Relaxed surfaces of Ca2MgZn4N4O (P21/m)

Miller indices refer to the conventional cell with roughly a = 5.8 Å, b = 3.4 Å, c = 14.5 Å, beta = 97.8°. A slab's termination, or an adsorbate's site, needn't be the most stable one. Unless it was free, the lattice is the bulk crystal's, which may come from another functional.

A (001) slab (4 Ca, 2 Mg, 8 N, 2 O and 8 Zn atoms), relaxed in r2SCAN with the first 8 atoms held:
24
Lattice="3.3672 0 0 0 5.8698 0 0 0 27.8473" pbc="T T F"
Zn 2.525 2.48 11.927
Zn 0.842 5.352 11.882
Zn 2.525 0.474 13.554
Zn 0.842 3.461 13.65
N 2.525 2.467 14.192
N 0.842 5.372 14.244
Ca 0.842 1.457 15.661
Mg 2.525 4.492 15.725
Zn 2.525 0.492 7.592
Zn 0.842 3.42 7.588
N 2.525 2.442 8.122
N 0.842 5.378 8.118
Ca 0.842 1.473 9.736
Ca 2.525 4.398 9.704
N 2.525 0.496 11.324
N 0.842 3.426 11.261
O 0.842 3.627 16.887
O 2.525 0.343 17.003
Ca 2.525 2.502 18.223
Mg 0.842 5.368 18.17
N 0.842 1.485 19.691
N 2.525 4.449 19.708
Zn 2.525 0.505 20.205
Zn 0.842 3.477 20.256

A (101) slab (8 Ca, 4 Mg, 16 N, 4 O and 16 Zn atoms), relaxed in r2SCAN:
48
Lattice="3.3672 0 0 0 16.4101 0 0 0 24.6574" pbc="T T F"
Zn 0.842 3.258 7.731
Zn 2.525 12.866 8.035
N 2.525 4.288 8.076
Ca 2.525 15.808 8.142
N 0.842 13.95 8.164
Mg 0.842 5.968 8.443
N 0.842 1.226 8.484
O 2.525 7.412 8.516
Ca 0.842 9.146 8.555
N 2.525 10.902 8.843
Zn 2.525 2.081 9.181
Zn 0.842 11.716 9.559
Zn 2.525 4.518 10.108
Zn 0.842 14.309 10.171
N 0.842 5.52 10.667
Ca 2.525 7.343 10.85
N 2.525 15.241 10.843
Ca 0.842 0.674 11.009
O 0.842 9.06 11.15
N 2.525 2.522 11.194
Mg 2.525 10.45 11.379
N 0.842 12.211 11.454
Zn 0.842 3.528 11.77
Zn 2.525 13.278 11.922
Zn 0.842 5.911 12.736
Zn 2.525 15.661 12.887
N 2.525 6.978 13.203
Mg 0.842 8.739 13.279
N 0.842 0.257 13.464
O 2.525 10.129 13.508
Ca 2.525 2.105 13.649
N 0.842 3.948 13.814
Ca 0.842 11.846 13.808
N 2.525 13.669 13.991
Zn 2.525 4.88 14.486
Zn 0.842 14.671 14.55
Zn 2.525 7.473 15.098
Zn 0.842 0.698 15.476
N 0.842 8.287 15.814
Ca 2.525 10.043 16.103
O 0.842 11.777 16.142
N 2.525 1.553 16.174
Mg 2.525 13.221 16.215
Ca 0.842 3.381 16.516
N 2.525 5.239 16.493
Zn 0.842 6.323 16.622
N 0.842 14.901 16.581
Zn 2.525 15.931 16.926

A (102) slab (12 Ca, 6 Mg, 24 N, 6 O and 24 Zn atoms), relaxed in r2SCAN:
72
Lattice="3.3672 0 0 0 19.8734 0 0 0 26.6087" pbc="T T F"
Ca 2.525 10.82 7.526
N 0.842 4.036 7.647
Zn 2.525 5.071 7.617
N 0.842 12.535 7.636
Zn 2.525 13.565 7.796
Mg 2.525 2.546 8.045
N 0.842 9.03 8.108
Zn 2.525 7.989 8.186
Ca 2.525 19.36 8.174
O 0.842 1.088 8.252
Zn 2.525 16.479 8.331
N 0.842 17.495 8.429
N 2.525 6.318 9.429
N 2.525 14.722 9.561
Ca 0.842 4.515 9.918
Zn 0.842 9.948 9.906
Zn 0.842 7.288 9.993
Ca 0.842 12.779 10.02
Zn 0.842 15.725 10.059
O 2.525 2.766 10.174
Mg 0.842 1.357 10.3
Zn 0.842 18.348 10.324
N 2.525 10.945 10.427
N 2.525 19.45 10.627
N 0.842 8.13 11.774
Zn 2.525 9.345 11.888
N 0.842 16.652 11.876
Mg 2.525 6.534 12.211
Ca 2.525 14.828 12.237
Zn 2.525 17.788 12.195
O 0.842 5.081 12.314
Zn 2.525 11.895 12.285
Zn 2.525 0.479 12.427
Ca 2.525 3.31 12.483
N 0.842 13.06 12.532
N 0.842 1.541 12.786
N 2.525 10.275 13.822
Ca 0.842 8.507 14.126
N 2.525 18.63 14.077
Zn 0.842 11.338 14.181
O 2.525 6.735 14.295
Zn 0.842 19.795 14.324
Mg 0.842 5.282 14.398
Zn 0.842 13.902 14.414
Ca 0.842 16.862 14.372
Zn 0.842 2.472 14.721
N 2.525 15.038 14.733
N 2.525 3.686 14.835
N 0.842 12.24 15.982
N 0.842 0.872 16.181
Mg 2.525 10.46 16.309
Zn 2.525 13.342 16.285
O 0.842 9.05 16.434
Zn 2.525 15.965 16.549
Zn 2.525 4.528 16.616
Ca 2.525 18.911 16.589
Zn 2.525 1.869 16.703
Ca 2.525 7.301 16.691
N 0.842 16.968 17.048
N 0.842 5.498 17.179
N 2.525 14.195 18.18
Zn 0.842 15.211 18.277
Zn 0.842 3.827 18.423
O 2.525 10.729 18.356
Ca 0.842 12.33 18.435
N 2.525 2.786 18.5
Mg 0.842 9.27 18.564
Zn 0.842 18.125 18.813
Zn 0.842 6.746 18.992
N 2.525 7.781 18.961
N 2.525 19.155 18.973
Ca 0.842 0.997 19.083

A (11-5) slab (20 Ca, 10 Mg, 40 N, 10 O and 40 Zn atoms), relaxed in r2SCAN:
120
Lattice="6.767 0 0 -3.2576 19.887 0 0 0 24.4581" pbc="T T F"
Ca 4.254 1.031 7.556
Ca 0.902 1.062 7.555
N 2.579 2.77 7.619
N 5.965 2.758 7.622
Ca 4.287 12.559 7.703
N 2.607 14.164 7.659
Zn -2.438 15.223 7.739
Zn 0.889 3.805 7.801
Zn 4.273 3.775 7.772
N -0.743 14.175 7.785
Zn 0.932 15.192 7.758
N -0.695 19.161 8.046
Mg 0.859 12.596 8.073
Zn -2.346 18.114 8.145
Ca 4.244 9.449 8.219
O 2.375 10.985 8.157
Zn 0.938 18.087 8.194
N 2.681 19.065 8.179
Zn 0.899 6.82 8.313
O -0.684 11.031 8.341
Zn 4.309 6.62 8.361
N -0.799 7.714 8.492
N 2.622 7.65 8.518
Mg 0.834 9.705 8.509
N -2.44 16.402 9.413
N 0.996 16.427 9.464
N 0.888 4.898 9.599
N 4.29 4.922 9.583
Zn 5.97 0.224 9.893
Mg -0.817 14.378 9.912
Ca 2.661 14.609 9.934
Zn 2.703 17.49 9.917
Zn 2.568 0.06 9.956
Ca 2.58 2.963 9.992
Ca 5.965 3.038 9.987
Zn 2.56 5.914 10.042
Zn -0.756 17.225 9.962
Zn -0.758 5.948 10.076
O 0.783 12.983 10.172
O 4.412 12.978 10.285
N 4.264 1.149 10.388
N 0.892 1.181 10.359
Zn 2.582 8.493 10.405
Zn -0.818 8.555 10.394
Ca 2.603 11.386 10.422
Mg -0.82 11.474 10.398
N 0.877 9.596 10.693
N 4.276 9.607 10.696
N -0.699 18.307 11.628
N 2.736 18.21 11.805
N -0.805 6.798 11.936
N 2.579 6.814 11.916
Zn -2.408 19.4 11.878
Zn 1.062 19.426 11.878
Ca 1.004 16.563 12.019
O -0.918 14.966 12.083
Mg -2.49 16.512 12.146
Zn 0.877 2.077 12.203
Zn 4.28 2.094 12.216
Ca 0.895 5.002 12.243
Ca 4.262 5.029 12.216
Zn 0.877 7.936 12.242
Zn 4.279 7.953 12.255
Mg 4.39 13.405 12.312
Ca 0.895 13.355 12.439
O 2.817 14.952 12.375
N 2.577 3.216 12.542
N 5.962 3.232 12.522
Zn 0.837 10.491 12.58
Zn 4.307 10.517 12.58
N -0.837 11.707 12.653
N 2.598 11.61 12.83
N 0.881 0.423 13.762
N 4.28 0.434 13.765
Ca -0.704 18.531 14.036
Zn 2.575 1.537 14.053
Zn 5.975 1.475 14.064
N 4.264 8.849 14.099
N 0.893 8.881 14.07
Mg 2.72 18.443 14.061
O -2.513 16.939 14.173
O 1.116 16.935 14.286
Zn 2.597 4.116 14.416
Zn 5.915 4.082 14.382
Ca -0.808 6.992 14.471
Ca 2.577 7.068 14.466
Zn 2.589 9.97 14.502
Zn -0.804 12.427 14.542
Zn 2.655 12.692 14.496
Ca -0.762 15.308 14.524
Mg 2.716 15.539 14.546
Zn -0.813 9.806 14.565
N 0.867 5.108 14.875
N 4.269 5.132 14.859
N 0.903 13.49 14.994
N 4.339 13.515 15.045
Mg 4.322 0.325 15.949
N 2.535 2.38 15.94
N 5.955 2.316 15.966
Zn 4.258 3.21 16.145
Zn 0.848 3.41 16.097
O 2.583 18.886 16.117
Ca 0.913 0.581 16.239
N -0.782 10.852 16.279
Zn 0.961 11.83 16.264
Zn 4.245 11.803 16.313
O -0.476 18.932 16.301
N 2.595 10.756 16.413
Mg 1.04 17.321 16.385
Zn 4.268 6.225 16.657
Zn 0.884 6.255 16.686
Zn 0.967 14.725 16.7
Zn 4.337 14.694 16.719
N 2.642 15.742 16.673
N -0.808 7.272 16.836
N 2.577 7.26 16.839
N -0.708 15.753 16.799
Ca -2.388 17.358 16.755
Ca 0.903 8.999 16.902
Ca 4.254 8.968 16.903
